Relaxed point defects in In2TeZnAs2 (P3m1)

Each is one defect in a periodic cell, named by the atoms that it adds and removes. Nearby atoms may have rearranged, and its site needn't be the most stable one. Unless it was free, the lattice is the bulk crystal's, which may come from another functional.

One Te vacancy (As18In18Te8Zn9, charge +2), relaxed in r2SCAN+rVV10:
53
Lattice="-12.9044 0 0 -6.4522 -11.1755 0 -6.4522 3.7252 10.5492" pbc="T T T"
Te -17.18 -7.457 2.762
Te -12.903 -7.453 2.806
Te -8.627 -7.456 2.762
Te -15.036 -3.751 2.766
Te -10.77 -3.75 2.764
Te -6.45 -3.712 2.781
Te -8.593 0.036 2.76
Te -4.307 0.035 2.76
Zn -17.211 -4.973 3.722
Zn -8.594 -4.971 3.72
Zn -6.45 -1.233 3.73
Zn -15.04 -8.683 3.769
Zn -10.765 -8.684 3.768
Zn -12.902 -4.992 3.76
Zn -19.355 -8.223 3.911
Zn -15.486 -1.492 3.916
Zn -10.319 -1.491 3.914
As -17.223 -4.955 6.127
As -8.581 -4.954 6.125
As -6.451 -1.257 6.136
As -19.355 -8.704 6.208
As -15.035 -8.68 6.158
As -10.77 -8.68 6.157
As -12.903 -4.99 6.15
As -15.046 -1.238 6.209
As -10.76 -1.239 6.207
In -19.355 -6.193 7.039
In -15.085 -6.189 6.97
In -10.719 -6.189 6.968
In -17.22 -2.494 7.04
In -12.902 -2.53 6.984
In -8.587 -2.493 7.04
In -6.45 1.21 6.986
In -15.09 1.26 6.984
In -10.715 1.259 6.983
As -23.61 -6.172 9.648
As -15.097 -6.176 9.649
As -12.903 -2.454 9.632
As -15.042 1.234 9.634
As -10.765 1.233 9.633
As -19.353 -6.202 9.683
As -21.495 -2.492 9.687
As -17.215 -2.494 9.686
As -19.356 1.184 9.667
In -12.9 -7.447 10.039
In -19.355 -3.732 10.54
In -15.029 -3.688 10.477
In -10.777 -3.686 10.479
In -17.164 -0.006 10.483
In -12.903 0.009 10.508
In -8.644 -0.004 10.485
In -15.039 3.692 10.476
In -10.765 3.69 10.476

One Te vacancy (As18In18Te8Zn9, charge -2), relaxed in r2SCAN+rVV10:
53
Lattice="-12.9044 0 0 -6.4522 -11.1755 0 -6.4522 3.7252 10.5492" pbc="T T T"
In -19.358 -10.66 0.993
Te -12.905 -7.573 2.73
Te -17.168 -7.455 2.749
Te -8.642 -7.457 2.75
Te -15.021 -3.751 2.764
Te -10.774 -3.753 2.766
Te -6.447 -3.688 2.811
Te -8.806 -0.113 2.799
Te -4.101 -0.112 2.798
Zn -19.356 -8.861 3.359
Zn -15.054 -8.816 3.724
Zn -10.756 -8.819 3.725
Zn -12.901 -5.085 3.689
Zn -17.186 -4.957 3.733
Zn -8.609 -4.96 3.736
Zn -6.45 -1.13 3.733
Zn -11.648 -1.351 3.754
Zn -14.137 -1.349 3.755
As -19.356 -8.803 5.855
As -17.196 -4.987 6.147
As -12.903 -4.967 6.125
As -8.608 -4.988 6.149
As -15.031 -1.272 6.058
As -10.776 -1.275 6.063
As -15.055 -8.694 6.152
As -10.752 -8.695 6.152
As -6.452 -1.123 6.175
In -19.354 -6.319 6.873
In -17.222 -2.463 6.932
In -8.584 -2.465 6.935
In -15.028 1.208 6.949
In -10.779 1.207 6.948
In -15.031 -6.219 7.066
In -10.775 -6.219 7.065
In -12.905 -2.474 7.062
In -6.451 1.353 7.215
As -19.358 -6.244 9.566
As -21.481 -2.405 9.602
As -17.235 -2.403 9.6
As -15.044 1.253 9.625
As -10.755 1.255 9.624
As -23.741 -6.263 9.74
As -14.977 -6.256 9.741
As -12.905 -2.515 9.715
As -19.352 1.63 9.908
In -23.579 -3.748 10.439
In -19.358 -3.734 10.405
In -15.137 -3.744 10.439
In -21.522 -7.416 10.52
In -17.194 -7.414 10.519
In -12.897 -0.003 10.496
In -17.286 0.1 10.47
In -8.513 0.099 10.469

One Te vacancy (As18In18Te8Zn9, charge -1, atomic moments summing to 0.6 μB), loosely relaxed in r2SCAN+rVV10:
53
Lattice="-12.9044 0 0 -6.4522 -11.1755 0 -6.4522 3.7252 10.5492" pbc="T T T"
In -12.927 -0.054 0.814
Te -17.169 -7.429 2.74
Te -8.641 -7.437 2.741
Te -12.904 -7.53 2.752
Te -15.002 -3.709 2.758
Te -10.798 -3.727 2.753
Te -6.452 -3.701 2.796
Te -8.787 -0.078 2.788
Te -4.112 -0.082 2.793
Zn -14.394 -1.17 3.578
Zn -11.314 -1.204 3.611
Zn -15.058 -8.778 3.729
Zn -10.755 -8.786 3.731
Zn -12.907 -5.049 3.723
Zn -17.172 -4.929 3.74
Zn -8.629 -4.939 3.741
Zn -6.447 -1.174 3.71
Zn -19.355 -8.308 3.835
As -14.989 -1.225 5.986
As -10.806 -1.23 6.021
As -15.048 -8.685 6.142
As -10.758 -8.687 6.145
As -12.904 -4.967 6.145
As -6.451 -1.176 6.131
As -19.355 -8.705 6.167
As -17.18 -4.976 6.151
As -8.631 -4.979 6.154
In -17.177 -2.451 6.89
In -8.618 -2.459 6.905
In -19.357 -6.189 7.003
In -12.907 -2.469 7.01
In -15.073 1.207 6.985
In -10.73 1.213 6.992
In -15.026 -6.221 7.085
In -10.788 -6.225 7.091
In -6.451 1.292 7.097
As -21.527 -2.486 9.587
As -17.188 -2.483 9.576
As -15.055 1.232 9.645
As -19.363 -6.219 9.657
As -12.905 -2.503 9.663
As -10.747 1.238 9.652
As -23.802 -6.334 9.768
As -14.934 -6.323 9.759
As -19.355 1.382 9.766
In -15.071 -3.803 10.418
In -10.743 -3.81 10.418
In -19.356 -3.711 10.435
In -21.547 -7.431 10.492
In -17.181 -7.425 10.501
In -17.245 -0.008 10.453
In -12.9 -0.01 10.49
In -8.559 -0.008 10.46

One As vacancy (As17In18Te9Zn9, charge -3), relaxed in r2SCAN+rVV10:
53
Lattice="-12.9044 0 0 -6.4522 -11.1755 0 -6.4522 3.7252 10.5492" pbc="T T T"
In -5.869 -3.364 0.128
Te -15.122 -3.708 2.566
Te -4.316 -0.023 2.647
Te -8.546 -7.504 2.797
Te -17.178 -7.44 2.771
Te -12.844 -7.416 2.798
Te -10.784 -3.692 2.796
Te -12.918 -0.003 2.799
Te -8.587 -0.006 2.751
Te -6.492 -3.736 2.925
Zn -10.716 -8.784 3.726
Zn -15.015 -8.698 3.693
Zn -8.667 -5.019 3.722
Zn -13.016 -4.886 3.714
Zn -15.125 -1.297 3.696
Zn -19.273 -8.721 3.844
Zn -17.157 -4.927 3.757
Zn -10.745 -1.194 3.796
Zn -6.39 -1.218 3.783
As -10.674 -8.712 6.148
As -14.951 -8.649 6.097
As -8.63 -4.987 6.121
As -15.038 -1.252 6.12
As -17.194 -4.99 6.172
As -12.928 -4.891 6.151
As -6.452 -1.21 6.193
As -10.718 -1.113 6.21
As -19.187 -8.759 6.272
In -19.385 -6.233 7.016
In -10.791 -6.207 6.981
In -17.198 -2.488 7.007
In -8.622 -2.507 7.007
In -14.963 1.23 7.047
In -15.025 -6.207 7.084
In -12.85 -2.409 7.091
In -6.393 1.283 7.082
In -10.464 1.333 7.447
As -15.241 -6.318 9.73
As -23.775 -6.238 9.651
As -19.405 -6.208 9.665
As -21.491 -2.536 9.659
As -17.159 -2.488 9.677
As -19.53 1.15 9.733
As -14.918 1.174 9.71
As -12.872 -2.274 9.762
In -9.277 0.041 9.969
In -11.014 3.127 10.133
In -21.574 -7.467 10.413
In -10.787 -3.723 10.436
In -14.97 -3.772 10.454
In -19.324 -3.741 10.497
In -17.215 0.029 10.476
In -6.578 3.67 10.474

One As vacancy (As17In18Te9Zn9, charge -1), relaxed in r2SCAN+rVV10:
53
Lattice="-12.9044 0 0 -6.4522 -11.1755 0 -6.4522 3.7252 10.5492" pbc="T T T"
In -5.904 -3.783 0.014
In -2.686 -3.787 0.014
Te -4.298 -0.108 2.445
Te -17.203 -7.437 2.747
Te -12.877 -7.463 2.81
Te -8.625 -7.461 2.812
Te -15.055 -3.745 2.827
Te -6.453 -3.741 2.827
Te -10.755 -3.604 2.849
Te -12.916 0.009 2.803
Te -8.589 0.01 2.805
Zn -10.75 -8.87 3.657
Zn -19.332 -8.684 3.724
Zn -15.074 -8.683 3.727
Zn -12.867 -4.964 3.728
Zn -8.638 -4.962 3.727
Zn -15.136 -1.223 3.697
Zn -6.364 -1.218 3.696
Zn -17.208 -4.967 3.805
Zn -10.752 -1.089 3.918
As -10.75 -8.767 6.103
As -19.4 -8.62 6.139
As -15.005 -8.621 6.14
As -12.857 -4.894 6.137
As -8.651 -4.893 6.135
As -15.057 -1.228 6.117
As -6.444 -1.223 6.116
As -17.206 -4.985 6.209
As -10.751 -0.969 6.368
In -10.753 -6.252 6.946
In -19.436 -6.144 7.032
In -14.978 -6.144 7.034
In -17.204 -2.475 7.002
In -12.874 -2.41 7.023
In -8.627 -2.407 7.019
In -15.034 1.234 7.062
In -6.465 1.237 7.065
In -10.749 1.615 7.272
As -23.658 -6.358 9.622
As -19.35 -6.237 9.678
As -15.066 -6.233 9.679
As -21.518 -2.523 9.678
As -17.204 -2.459 9.677
As -12.893 -2.52 9.68
As -19.581 1.123 9.734
As -14.828 1.122 9.732
In -10.753 3.308 9.812
In -10.755 -3.857 10.425
In -19.332 -3.746 10.526
In -15.075 -3.744 10.527
In -17.203 0.034 10.54
In -15.02 3.639 10.491
In -6.49 3.643 10.489

One As vacancy (As17In18Te9Zn9, charge -2, atomic moments summing to 0.6 μB), relaxed in r2SCAN+rVV10:
53
Lattice="-12.9044 0 0 -6.4522 -11.1755 0 -6.4522 3.7252 10.5492" pbc="T T T"
In -2.665 -3.48 0.059
Te -4.295 -0.098 2.512
Te -6.439 -3.744 2.733
Te -12.903 -7.481 2.79
Te -17.217 -7.442 2.757
Te -8.644 -7.445 2.798
Te -10.741 -3.642 2.839
Te -12.923 -0.008 2.782
Te -8.592 -0.004 2.804
Te -15.042 -3.755 2.883
Zn -10.763 -8.851 3.66
Zn -19.366 -8.697 3.694
Zn -12.856 -4.991 3.73
Zn -8.581 -4.937 3.747
Zn -6.37 -1.26 3.697
Zn -15.14 -1.235 3.735
Zn -15.085 -8.699 3.751
Zn -17.232 -4.961 3.797
Zn -10.762 -1.128 3.884
As -10.78 -8.735 6.096
As -19.442 -8.629 6.104
As -12.863 -4.932 6.133
As -6.453 -1.238 6.118
As -15.077 -8.678 6.167
As -17.212 -4.992 6.206
As -8.616 -4.888 6.167
As -15.06 -1.219 6.151
As -10.771 -1.024 6.324
In -14.993 -6.186 7.025
In -10.736 -6.232 6.964
In -17.208 -2.483 7.012
In -12.887 -2.449 7.028
In -6.479 1.238 7.04
In -19.413 -6.181 7.078
In -8.635 -2.399 7.076
In -15.077 1.255 7.063
In -10.859 1.528 7.303
As -23.594 -6.263 9.635
As -19.232 -6.312 9.719
As -15.043 -6.266 9.673
As -17.228 -2.484 9.684
As -12.931 -2.531 9.678
As -21.526 -2.346 9.739
As -19.478 1.166 9.705
As -14.901 1.159 9.723
In -10.595 3.089 9.894
In -10.736 -3.753 10.429
In -12.39 0.009 10.364
In -19.392 -3.767 10.483
In -15.09 -3.78 10.507
In -17.194 0.022 10.52
In -14.981 3.675 10.482
In -6.415 3.685 10.454

One As vacancy (As17In18Te9Zn9, charge -4, atomic moments summing to 0.6 μB), relaxed in r2SCAN+rVV10:
53
Lattice="-12.9044 0 0 -6.4522 -11.1755 0 -6.4522 3.7252 10.5492" pbc="T T T"
Te -15.082 -3.725 2.657
Te -8.582 -0.011 2.748
Te -4.307 -0.01 2.71
Te -8.584 -7.475 2.767
Te -17.189 -7.441 2.769
Te -12.867 -7.431 2.767
Te -10.773 -3.723 2.778
Te -12.917 -0.013 2.776
Te -6.475 -3.743 2.861
Zn -10.739 -8.759 3.727
Zn -15.022 -8.699 3.716
Zn -8.625 -4.999 3.747
Zn -12.986 -4.924 3.744
Zn -15.118 -1.298 3.728
Zn -19.326 -8.712 3.79
Zn -17.168 -4.93 3.765
Zn -10.743 -1.227 3.76
Zn -6.39 -1.248 3.775
As -15.038 -8.694 6.118
As -10.72 -8.68 6.143
As -15.036 -1.244 6.145
As -19.252 -8.748 6.203
As -17.199 -4.999 6.179
As -8.611 -4.965 6.153
As -12.922 -4.915 6.168
As -6.452 -1.221 6.186
As -10.726 -1.14 6.165
In -19.381 -6.251 7.046
In -10.773 -6.191 7.009
In -17.196 -2.494 7.016
In -15.01 1.256 7.031
In -15.03 -6.241 7.082
In -8.63 -2.479 7.051
In -12.843 -2.423 7.081
In -6.433 1.285 7.054
In -10.613 1.281 7.486
As -19.303 -6.288 9.696
As -15.214 -6.322 9.733
As -23.717 -6.186 9.672
As -17.166 -2.511 9.68
As -21.473 -2.411 9.703
As -12.866 -2.282 9.745
As -19.486 1.181 9.704
As -14.978 1.191 9.686
In -9.269 0.226 10.097
In -10.868 2.988 10.207
In -21.531 -7.457 10.409
In -12.981 -7.479 10.445
In -19.356 -3.783 10.44
In -14.948 -3.781 10.416
In -10.745 -3.662 10.433
In -17.227 0.015 10.45
In -12.372 0.366 10.528

One Zn vacancy (As18In18Te9Zn8, charge -2), loosely relaxed in r2SCAN+rVV10:
53
Lattice="-12.9044 0 0 -6.4522 -11.1755 0 -6.4522 3.7252 10.5492" pbc="T T T"
In -17.188 -7.442 0.066
In -8.622 -7.44 0.065
In -12.904 -0.01 0.073
Te -17.299 -7.517 2.842
Te -12.904 -7.454 2.781
Te -8.511 -7.511 2.841
Te -15.054 -3.716 2.789
Te -10.756 -3.715 2.789
Te -6.452 -3.748 2.81
Te -8.607 0.001 2.805
Te -4.289 0.003 2.806
Te -12.9 0.151 2.844
Zn -15.109 -8.639 3.717
Zn -10.696 -8.638 3.721
Zn -17.172 -5.058 3.719
Zn -8.639 -5.055 3.722
Zn -12.905 -4.972 3.74
Zn -6.447 -1.257 3.737
Zn -14.956 -1.217 3.715
Zn -10.843 -1.215 3.714
As -19.354 -8.699 5.846
As -15.063 -8.695 6.147
As -10.741 -8.693 6.15
As -17.213 -4.977 6.146
As -8.596 -4.976 6.148
As -15.05 -1.223 6.144
As -10.755 -1.223 6.144
As -12.905 -4.961 6.157
As -6.451 -1.24 6.154
In -19.357 -6.331 6.954
In -15.06 -6.213 7.022
In -10.75 -6.211 7.023
In -17.19 -2.492 6.987
In -12.903 -2.471 7.023
In -8.616 -2.491 6.989
In -14.958 1.303 6.964
In -10.845 1.303 6.962
In -6.45 1.254 6.998
As -19.356 -6.218 9.635
As -15.047 1.246 9.644
As -10.76 1.247 9.643
As -23.672 -6.196 9.689
As -15.04 -6.194 9.689
As -21.514 -2.483 9.653
As -17.199 -2.483 9.651
As -12.904 -2.502 9.691
As -19.356 1.259 9.662
In -21.513 -7.448 10.518
In -17.199 -7.446 10.519
In -19.356 -3.727 10.488
In -17.206 0.002 10.5
In -12.903 -0.008 10.523
In -8.602 0.002 10.499

One Zn vacancy (As18In18Te9Zn8, charge -1, atomic moments summing to 0.6 μB), loosely relaxed in r2SCAN+rVV10:
53
Lattice="-12.9044 0 0 -6.4522 -11.1755 0 -6.4522 3.7252 10.5492" pbc="T T T"
In -17.199 -7.445 0.06
In -8.614 -7.444 0.059
In -12.905 -0.01 0.068
Te -12.905 -7.462 2.78
Te -8.512 -7.517 2.849
Te -15.055 -3.723 2.786
Te -10.752 -3.724 2.791
Te -6.452 -3.748 2.807
Te -8.609 -0.006 2.801
Te -4.293 -0.006 2.803
Te -12.903 0.141 2.842
Te -17.298 -7.518 2.852
Zn -15.104 -8.658 3.717
Zn -10.705 -8.658 3.716
Zn -17.177 -5.049 3.715
Zn -12.905 -4.975 3.728
Zn -8.63 -5.049 3.718
Zn -6.451 -1.259 3.725
Zn -14.964 -1.224 3.707
Zn -10.841 -1.223 3.711
As -19.367 -8.66 5.802
As -15.066 -8.684 6.141
As -10.743 -8.68 6.141
As -17.207 -4.961 6.141
As -12.905 -4.958 6.147
As -8.602 -4.964 6.143
As -15.048 -1.219 6.136
As -10.762 -1.212 6.138
As -6.453 -1.234 6.142
In -19.345 -6.318 6.966
In -15.055 -6.213 7.036
In -10.746 -6.211 7.04
In -17.188 -2.491 7.006
In -12.899 -2.483 7.037
In -8.611 -2.491 7.007
In -6.447 1.236 7.019
In -14.951 1.285 6.973
In -10.858 1.298 6.975
As -19.355 -6.216 9.636
As -15.043 1.251 9.642
As -10.759 1.253 9.644
As -23.673 -6.197 9.696
As -15.039 -6.195 9.694
As -21.521 -2.485 9.664
As -17.194 -2.482 9.663
As -12.906 -2.494 9.697
As -19.353 1.258 9.67
In -21.511 -7.444 10.515
In -17.199 -7.443 10.518
In -19.357 -3.726 10.478
In -17.201 0.003 10.498
In -12.901 -0.002 10.521
In -8.602 0.002 10.495

One In vacancy (As18In17Te9Zn9, charge -3), relaxed in r2SCAN+rVV10:
53
Lattice="-12.9044 0 0 -6.4522 -11.1755 0 -6.4522 3.7252 10.5492" pbc="T T T"
Te -12.908 -0.002 2.548
Te -17.217 -7.464 2.767
Te -12.909 -7.451 2.764
Te -8.601 -7.461 2.768
Te -15.05 -3.71 2.768
Te -10.762 -3.71 2.768
Te -6.455 -3.72 2.809
Te -8.618 -0.005 2.771
Te -4.293 -0.006 2.772
Zn -19.362 -8.845 3.701
Zn -10.749 -8.704 3.749
Zn -17.177 -4.988 3.726
Zn -8.636 -4.988 3.73
Zn -14.929 -1.176 3.707
Zn -10.883 -1.175 3.705
Zn -6.455 -1.208 3.75
Zn -15.068 -8.704 3.752
Zn -12.906 -4.964 3.757
As -19.359 -8.697 6.12
As -17.19 -4.968 6.141
As -8.629 -4.968 6.146
As -15.05 -1.243 6.126
As -10.763 -1.242 6.126
As -15.044 -8.675 6.164
As -10.767 -8.677 6.16
As -12.909 -5.001 6.172
As -6.455 -1.184 6.166
In -19.361 -6.204 6.972
In -17.217 -2.476 6.996
In -12.906 -2.505 7.018
In -8.597 -2.475 6.999
In -15.063 1.242 7.013
In -10.749 1.243 7.014
In -15.072 -6.211 7.163
In -10.748 -6.215 7.162
In -6.453 1.277 7.182
As -19.365 -6.206 9.636
As -12.908 -2.528 9.683
As -21.534 -2.449 9.664
As -17.192 -2.448 9.661
As -15.052 1.235 9.675
As -10.752 1.242 9.676
As -23.897 -6.405 9.784
As -14.834 -6.389 9.784
As -19.351 1.644 9.804
In -21.589 -7.394 10.436
In -17.137 -7.384 10.438
In -23.641 -3.883 10.433
In -15.085 -3.873 10.434
In -19.364 -3.704 10.446
In -17.331 0.093 10.431
In -8.473 0.096 10.43
In -12.9 -0.032 10.497

One interstitial Te atom (As18In18Te10Zn9, charge -2), loosely relaxed in r2SCAN+rVV10:
55
Lattice="-12.9044 0 0 -6.4522 -11.1755 0 -6.4522 3.7252 10.5492" pbc="T T T"
In -5.619 -4.204 0.388
In -15.824 -4.414 0.597
Te -17.18 -7.376 2.72
Te -8.623 -7.37 2.697
Te -12.847 -7.399 2.753
Te -10.725 -3.674 2.764
Te -12.872 0.048 2.763
Te -4.272 -0.034 2.755
Te -8.582 0.051 2.767
Te -6.475 -3.706 3.002
Te -14.948 -3.727 3.121
Zn -10.709 -8.702 3.636
Zn -19.368 -8.596 3.582
Zn -15.028 -8.617 3.66
Zn -10.725 -1.216 3.741
Zn -12.749 -4.988 3.85
Zn -8.663 -4.945 3.8
Zn -14.997 -1.16 3.792
Zn -6.449 -1.175 3.776
Zn -17.202 -4.95 3.928
As -19.41 -8.559 5.96
As -15.045 -8.644 6.045
As -10.732 -8.611 6.033
As -10.745 -1.17 6.148
As -12.865 -4.923 6.241
As -8.603 -4.876 6.194
As -15.037 -1.124 6.191
As -6.419 -1.141 6.173
As -17.187 -4.946 6.308
In -10.846 1.34 6.926
In -10.714 -6.177 7.022
In -17.18 -2.419 7.027
In -12.892 -2.404 7.028
In -8.577 -2.363 7.031
In -15.059 1.394 7.012
In -6.389 1.362 7.019
In -19.381 -6.167 7.05
In -15.017 -6.22 7.058
Te -9.069 1.422 9.436
As -12.139 1.56 9.371
As -14.69 1.304 9.626
As -23.646 -6.335 9.651
As -15.083 -6.241 9.712
As -19.34 -6.072 9.694
As -21.443 -2.626 9.664
As -12.873 -2.591 9.661
As -17.111 -2.346 9.668
As -19.247 1.17 9.659
In -23.626 -3.888 10.403
In -15.058 -3.754 10.411
In -16.941 0.206 10.412
In -21.447 -7.435 10.462
In -19.216 -3.625 10.477
In -10.847 3.637 10.458
In -6.448 3.633 10.46

One interstitial Te atom (As18In18Te10Zn9, charge -1, atomic moments summing to 0.6 μB), loosely relaxed in r2SCAN+rVV10:
55
Lattice="-12.9044 0 0 -6.4522 -11.1755 0 -6.4522 3.7252 10.5492" pbc="T T T"
In -5.961 -4.085 0.248
In -3.006 -4.336 0.544
Te -17.181 -7.392 2.736
Te -8.617 -7.373 2.713
Te -12.836 -7.426 2.779
Te -10.727 -3.689 2.763
Te -12.878 0.032 2.77
Te -8.585 0.03 2.789
Te -4.273 -0.029 2.778
Te -6.45 -3.723 2.971
Te -14.99 -3.744 3.079
Zn -19.376 -8.616 3.585
Zn -10.685 -8.707 3.685
Zn -15.019 -8.632 3.659
Zn -10.734 -1.24 3.739
Zn -12.768 -5.002 3.819
Zn -8.655 -4.944 3.803
Zn -15.004 -1.18 3.788
Zn -6.449 -1.193 3.78
Zn -17.2 -4.975 3.92
As -19.4 -8.565 5.97
As -15.004 -8.64 6.048
As -10.682 -8.633 6.084
As -10.749 -1.18 6.147
As -12.864 -4.933 6.214
As -8.602 -4.866 6.198
As -15.039 -1.168 6.191
As -6.421 -1.161 6.179
As -17.198 -4.958 6.298
In -10.801 1.342 6.832
In -15.02 -6.209 7.043
In -10.708 -6.179 7.018
In -17.189 -2.441 7.035
In -12.888 -2.426 7.016
In -8.587 -2.36 7.041
In -15.007 1.333 7.025
In -6.358 1.342 7.021
In -19.389 -6.167 7.052
As -11.995 1.684 9.304
Te -9.034 1.458 9.425
As -23.608 -6.372 9.652
As -15.04 -6.199 9.699
As -19.354 -6.029 9.696
As -21.513 -2.601 9.687
As -12.852 -2.634 9.657
As -17.144 -2.346 9.671
As -19.234 1.184 9.662
As -14.652 1.257 9.667
In -23.618 -3.939 10.445
In -15.082 -3.721 10.44
In -16.944 0.196 10.421
In -21.403 -7.457 10.503
In -17.258 -7.406 10.498
In -19.267 -3.582 10.518
In -19.333 3.644 10.477

One interstitial As atom (As19In18Te9Zn9, charge +1), relaxed in r2SCAN+rVV10:
55
Lattice="-12.9044 0 0 -6.4522 -11.1755 0 -6.4522 3.7252 10.5492" pbc="T T T"
In -17.183 -7.478 0.042
In -8.631 -7.477 0.043
In -15.061 -11.154 0.056
In -10.75 -11.156 0.051
In -15.022 -3.734 0.056
In -10.79 -3.738 0.065
Te -6.444 -3.736 2.534
Te -12.894 -7.474 2.775
Te -17.201 -7.429 2.849
Te -8.6 -7.426 2.848
Te -12.901 0.003 2.813
Te -15.057 -3.732 2.87
Te -10.741 -3.732 2.875
Te -8.594 -0.018 2.863
Te -4.306 -0.021 2.859
Zn -19.354 -8.698 3.741
Zn -15.049 -8.698 3.685
Zn -10.741 -8.705 3.69
Zn -12.898 -5.009 3.688
Zn -17.305 -4.905 3.718
Zn -8.487 -4.902 3.719
Zn -6.45 -1.382 3.704
Zn -15.037 -1.24 3.754
Zn -10.769 -1.239 3.76
As -14.918 -8.607 6.082
As -10.887 -8.611 6.085
As -12.902 -5.149 6.085
As -17.233 -4.948 6.145
As -8.573 -4.943 6.145
As -6.453 -1.257 6.128
As -19.364 -8.668 6.159
As -15.064 -1.236 6.181
As -10.748 -1.232 6.185
As -12.912 0.023 6.741
In -15.106 -6.184 7.059
In -10.697 -6.186 7.057
In -19.359 -6.148 7.112
In -12.901 -2.81 7.076
In -17.273 -2.501 7.101
In -8.541 -2.498 7.101
In -6.453 1.203 7.054
In -15.341 1.39 7.135
In -10.487 1.41 7.108
As -23.648 -6.213 9.704
As -19.358 -6.218 9.743
As -15.064 -6.213 9.705
As -12.907 -2.619 9.691
As -21.51 -2.478 9.735
As -17.207 -2.479 9.734
As -19.356 1.234 9.703
As -15.145 1.284 9.741
As -10.663 1.289 9.721
In -12.901 -0.025 9.91
In -12.904 -7.452 10.533
In -19.359 -3.727 10.525

One interstitial As atom (As19In18Te9Zn9, charge -1), relaxed in r2SCAN+rVV10:
55
Lattice="-12.9044 0 0 -6.4522 -11.1755 0 -6.4522 3.7252 10.5492" pbc="T T T"
In -19.068 -11.155 0.029
Te -14.333 0.281 2.528
As -11.609 0.395 2.469
Te -8.581 0.068 2.746
Te -12.857 -7.438 2.788
Te -8.511 -7.359 2.813
Te -17.144 -7.31 2.775
Te -15.019 -3.744 2.788
Te -10.728 -3.743 2.764
Te -6.415 -3.664 2.755
Te -4.569 0.014 2.785
Zn -19.2 -8.861 3.652
Zn -10.665 -8.676 3.686
Zn -15.035 -8.636 3.7
Zn -12.869 -4.979 3.709
Zn -17.176 -4.901 3.717
Zn -8.549 -4.908 3.667
Zn -10.86 -1.375 3.816
Zn -6.601 -1.254 3.8
Zn -15.353 -1.466 3.993
As -19.316 -8.728 6.067
As -15.025 -8.664 6.112
As -10.7 -8.681 6.099
As -12.853 -4.971 6.105
As -17.173 -4.95 6.121
As -8.514 -4.908 6.069
As -10.737 -1.261 6.199
As -6.444 -1.218 6.198
As -15.082 -1.299 6.334
In -19.314 -6.233 6.926
In -10.649 -6.172 6.884
In -15.018 -6.18 6.996
In -15.017 1.245 6.978
In -10.712 1.252 6.979
In -6.416 1.291 6.99
In -17.251 -2.526 7.112
In -12.872 -2.53 7.055
In -8.577 -2.477 7.056
As -23.49 -6.119 9.504
As -19.223 -6.186 9.59
As -14.867 -6.209 9.627
As -14.992 1.296 9.645
As -10.683 1.288 9.644
As -17.159 -2.487 9.742
As -12.849 -2.466 9.697
As -21.436 -2.424 9.698
As -19.272 1.296 9.657
In -21.388 -7.373 10.462
In -17.056 -7.401 10.507
In -23.577 -3.698 10.506
In -19.319 -3.731 10.517
In -14.991 -3.747 10.536
In -17.136 0.03 10.484
In -12.842 0.041 10.475
In -8.528 0.078 10.509

One interstitial As atom (As19In18Te9Zn9, charge -3), loosely relaxed in r2SCAN+rVV10:
55
Lattice="-12.9044 0 0 -6.4522 -11.1755 0 -6.4522 3.7252 10.5492" pbc="T T T"
In -5.661 -4.21 0.385
In -2.946 -4.21 0.414
Te -17.167 -7.376 2.724
Te -12.828 -7.392 2.713
Te -8.602 -7.386 2.719
Te -10.716 -3.664 2.75
Te -8.57 0.048 2.762
Te -4.264 -0.04 2.772
Te -12.865 0.051 2.76
Te -14.961 -3.721 3.028
Te -6.48 -3.724 3.02
Zn -10.715 -8.697 3.645
Zn -19.339 -8.607 3.643
Zn -14.994 -8.611 3.643
Zn -12.765 -4.964 3.802
Zn -8.672 -4.959 3.818
Zn -14.989 -1.185 3.796
Zn -10.718 -1.209 3.754
Zn -6.445 -1.187 3.793
Zn -17.17 -4.942 3.909
As -19.293 -8.634 6.023
As -15.029 -8.634 6.024
As -10.711 -8.63 6.048
As -12.859 -4.924 6.199
As -8.575 -4.926 6.214
As -10.712 -1.183 6.164
As -15.016 -1.141 6.193
As -6.411 -1.143 6.191
As -17.169 -4.945 6.293
In -10.72 -6.186 7.025
In -17.164 -2.422 7.046
In -12.869 -2.414 7.03
In -8.559 -2.413 7.038
In -15.012 1.384 7.017
In -6.407 1.382 7.018
In -19.337 -6.223 7.067
In -15 -6.22 7.059
In -10.703 1.273 7.13
As -12.258 1.546 9.398
As -9.144 1.524 9.409
As -19.524 1.251 9.647
As -14.796 1.25 9.649
As -23.615 -6.31 9.66
As -19.234 -6.176 9.714
As -15.09 -6.174 9.708
As -21.451 -2.574 9.673
As -12.889 -2.603 9.663
As -17.17 -2.303 9.686
In -21.41 -7.462 10.44
In -12.916 -7.463 10.439
In -23.613 -3.849 10.411
In -19.249 -3.696 10.41
In -15.103 -3.697 10.421
In -17.16 0.304 10.355
In -10.696 3.458 10.47
